Relaxed surfaces of ScMg3Rh4 (R-3m)

Miller indices refer to the conventional cell with roughly a = 4.4 Å, c = 21.8 Å. A slab's termination, or an adsorbate's site, needn't be the most stable one. Unless it was free, the lattice is the bulk crystal's, which may come from another functional.

A (01-18) slab with O2H added as an adsorbate (1 H, 24 Mg, 2 O, 32 Rh and 8 Sc atoms), relaxed in r2SCAN with the first 32 atoms held:
67
Lattice="8.8237 0 0 0 12.4726 0 0 0 21.5817" pbc="T T F"
Mg 0 3.072 6.104
Mg 4.412 3.072 6.104
Sc 0 6.26 6.245
Sc 4.412 6.26 6.245
Mg 0 9.4 6.179
Mg 4.412 9.4 6.179
Mg 0 12.448 6.181
Mg 4.412 12.448 6.181
Rh 2.206 4.668 6.331
Rh 6.618 4.668 6.331
Rh 2.206 1.565 6.378
Rh 6.618 1.565 6.378
Rh 2.206 7.803 6.35
Rh 6.618 7.803 6.35
Rh 2.206 10.886 6.392
Rh 6.618 10.886 6.392
Rh 0 1.552 8.406
Rh 4.412 1.552 8.406
Rh 0 4.688 8.391
Rh 4.412 4.688 8.391
Rh 0 7.778 8.386
Rh 4.412 7.778 8.386
Rh 0 10.903 8.425
Rh 4.412 10.903 8.425
Sc 2.206 3.111 8.454
Sc 6.618 3.111 8.454
Mg 2.206 6.255 8.501
Mg 6.618 6.255 8.501
Mg 2.206 9.341 8.494
Mg 6.618 9.341 8.494
Mg 2.206 12.438 8.462
Mg 6.618 12.438 8.462
Mg 0.003 3.133 10.632
Mg 4.413 3.135 10.603
Mg 0.005 6.235 10.565
Mg 4.411 6.224 10.588
Mg 0.004 9.309 10.577
Mg 4.413 9.315 10.571
Sc 0.007 12.445 10.629
Sc 4.413 12.454 10.626
Rh 6.636 1.543 10.686
Rh 2.211 1.554 10.686
Rh 2.206 4.658 10.671
Rh 6.623 4.673 10.651
Rh 2.21 7.79 10.692
Rh 6.617 7.791 10.693
Rh 2.208 10.886 10.702
Rh 6.622 10.877 10.688
Rh 8.738 1.516 12.708
Rh 4.495 1.558 12.665
Rh 4.411 4.656 12.677
Rh 8.817 4.758 12.669
Rh 0.009 7.739 12.723
Rh 4.415 7.788 12.723
Rh 4.421 10.873 12.739
Rh 8.807 10.871 12.747
Sc 2.2 9.294 12.836
Sc 6.637 9.302 12.839
Mg 6.649 3.146 12.898
Mg 2.239 6.172 12.909
Mg 6.588 6.176 12.895
Mg 6.609 0.001 12.981
Mg 2.195 3.148 12.985
Mg 2.248 12.464 13.019
O 1.588 1.565 14.077
H 0.391 1.329 15.542
O 1.345 1.499 15.548

A (11-20) slab (15 Mg, 20 Rh and 5 Sc atoms), relaxed in r2SCAN:
40
Lattice="7.6317 0 0 -2.5505 7.2034 0 0 0 23.7237" pbc="T T F"
Sc 0 0 7.446
Mg 5.027 1.802 7.382
Mg 2.541 3.602 7.427
Mg 0.054 5.401 7.382
Rh 2.495 0.864 7.58
Rh -0.038 2.671 7.56
Rh 5.12 4.533 7.56
Rh 2.586 6.339 7.58
Rh 6.352 0.89 9.642
Rh 3.803 2.7 9.642
Rh 1.278 4.503 9.642
Rh -1.271 6.313 9.642
Mg 3.816 0 9.688
Mg 1.294 1.821 9.688
Sc -1.275 3.602 9.655
Mg 3.788 5.382 9.688
Sc 0 0 11.862
Rh 2.534 0.898 11.862
Mg 5.042 1.79 11.862
Rh -0.005 2.705 11.862
Mg 2.541 3.602 11.862
Rh 5.086 4.498 11.862
Mg 0.039 5.413 11.862
Rh 2.547 6.305 11.862
Mg 3.816 0 14.036
Mg 1.294 1.821 14.036
Mg 3.788 5.382 14.036
Rh 6.352 0.89 14.082
Rh 3.803 2.7 14.081
Sc -1.275 3.602 14.069
Rh 1.278 4.503 14.081
Rh -1.271 6.313 14.082
Rh 2.495 0.864 16.143
Rh 2.586 6.339 16.143
Rh -0.038 2.671 16.164
Rh 5.12 4.533 16.164
Sc 0 0 16.277
Mg 5.027 1.802 16.342
Mg 2.541 3.602 16.296
Mg 0.054 5.401 16.342

A (01-18) slab (15 Mg, 20 Rh and 5 Sc atoms), relaxed in r2SCAN:
40
Lattice="4.4119 0 0 0 12.4726 0 0 0 23.7855" pbc="T T F"
Mg 0 3.078 7.364
Mg 0 12.449 7.445
Sc 0 6.261 7.516
Mg 0 9.398 7.45
Rh 2.206 1.57 7.621
Rh 2.206 4.673 7.581
Rh 2.206 7.802 7.599
Rh 2.206 10.886 7.629
Rh 0 1.554 9.665
Sc 2.206 3.11 9.694
Rh 0 4.691 9.661
Mg 2.206 6.256 9.748
Rh 0 7.774 9.664
Mg 2.206 9.345 9.732
Rh 0 10.907 9.693
Mg 2.206 12.437 9.697
Rh 2.206 1.55 11.89
Mg 0 3.132 11.92
Rh 2.206 4.666 11.882
Mg 0 6.224 11.893
Rh 2.206 7.783 11.903
Mg 0 9.317 11.865
Rh 2.206 10.899 11.895
Sc 0 12.46 11.893
Mg 2.206 6.192 14.037
Mg 2.206 0.011 14.089
Rh 0 1.542 14.093
Mg 2.206 3.104 14.054
Rh 0 4.674 14.121
Rh 0 7.758 14.124
Sc 2.206 9.339 14.091
Rh 0 10.894 14.121
Rh 2.206 1.563 16.156
Rh 2.206 4.646 16.186
Rh 2.206 7.775 16.204
Rh 2.206 10.878 16.164
Mg 0 -0.001 16.34
Mg 0 3.051 16.335
Sc 0 6.187 16.269
Mg 0 9.37 16.422

A (0001) slab (12 Mg, 16 Rh and 4 Sc atoms), relaxed in r2SCAN with the first 14 atoms held:
32
Lattice="4.4119 0 0 0 7.6416 0 0 0 29.2881" pbc="T T F"
Sc 0 2.547 11.953
Sc 2.206 6.368 11.953
Rh 0 0 12.855
Rh 2.206 3.821 12.855
Mg 2.206 1.274 13.794
Mg 0 5.094 13.794
Rh 0 2.547 14.644
Rh 2.206 6.368 14.644
Mg 0 0 15.55
Mg 2.206 3.821 15.55
Rh 2.206 1.274 16.455
Rh 0 5.094 16.455
Mg 0 2.547 17.305
Mg 2.206 6.368 17.305
Rh 0 0.022 7.761
Mg 2.206 1.345 8.326
Mg 0 5.078 8.407
Rh 2.206 6.452 9.234
Rh 0 2.476 9.307
Mg 2.206 3.857 10.07
Mg 0 7.615 10.227
Rh 0 5.073 11.041
Rh 2.206 1.301 11.062
Rh 0 7.618 18.238
Rh 2.206 3.842 18.278
Sc 2.206 1.296 19.094
Sc 0 5.07 19.131
Rh 2.206 6.411 20.034
Rh 0 2.515 20.099
Mg 2.206 3.879 21.007
Mg 0 7.557 21.058
Rh 2.206 1.266 21.538

A (01-15) slab (24 Mg, 32 Rh and 8 Sc atoms), relaxed in r2SCAN with the first 22 atoms held:
64
Lattice="8.8237 0 0 2.2059 9.6076 0 0 0 26.3438" pbc="T T F"
Mg 2.206 8.551 11.353
Mg 6.618 8.551 11.353
Rh 4.412 7.07 11.743
Rh 8.824 7.07 11.743
Mg 2.206 5.548 12.097
Mg 6.618 5.548 12.097
Rh 4.412 4.025 12.45
Rh 8.824 4.025 12.45
Mg 2.206 2.545 12.841
Mg 6.618 2.545 12.841
Rh 4.412 0.998 13.172
Rh 8.824 0.998 13.172
Sc 4.412 9.085 13.527
Sc 8.824 9.085 13.527
Rh 2.206 7.565 13.883
Rh 6.618 7.565 13.883
Mg 4.412 6.018 14.214
Mg 8.824 6.018 14.214
Rh 2.206 4.538 14.604
Rh 6.618 4.538 14.604
Mg 4.412 3.015 14.958
Mg 8.824 3.015 14.958
Rh 8.835 5.847 7.62
Sc 2.191 4.632 7.922
Sc 6.642 4.64 7.925
Rh 4.409 3.029 8.308
Rh 8.83 3.049 8.275
Mg 2.2 1.452 8.392
Mg 6.627 1.46 8.398
Rh 0.009 0.037 8.973
Rh 4.404 0.011 8.977
Mg 4.405 8.008 9.148
Mg 8.831 8.068 9.16
Rh 2.18 6.562 9.612
Rh 6.644 6.567 9.604
Mg 4.413 5.101 10.005
Mg 8.823 5.053 10.061
Rh 2.221 3.54 10.284
Rh 6.604 3.542 10.278
Sc 4.41 1.993 10.679
Sc 8.826 1.993 10.672
Rh 2.207 0.471 10.987
Rh 6.616 0.483 10.993
Rh 2.206 1.508 15.323
Rh 6.617 1.494 15.316
Mg 8.823 0.021 15.631
Mg 4.411 0.016 15.688
Rh 4.392 8.088 16.037
Rh 8.841 8.079 16.038
Sc 2.21 6.536 16.348
Sc 6.615 6.555 16.311
Rh 4.438 4.994 16.783
Rh 8.806 5.014 16.77
Mg 2.187 3.526 17.178
Mg 6.642 3.475 17.156
Rh 8.834 1.948 17.346
Rh 4.405 2.021 17.346
Mg 2.27 0.503 17.868
Mg 6.55 0.497 17.861
Rh 2.208 8.606 17.979
Rh 6.61 8.447 18.058
Rh 6.61 5.713 18.617
Mg 4.312 7.046 18.556
Mg 8.916 7.044 18.553
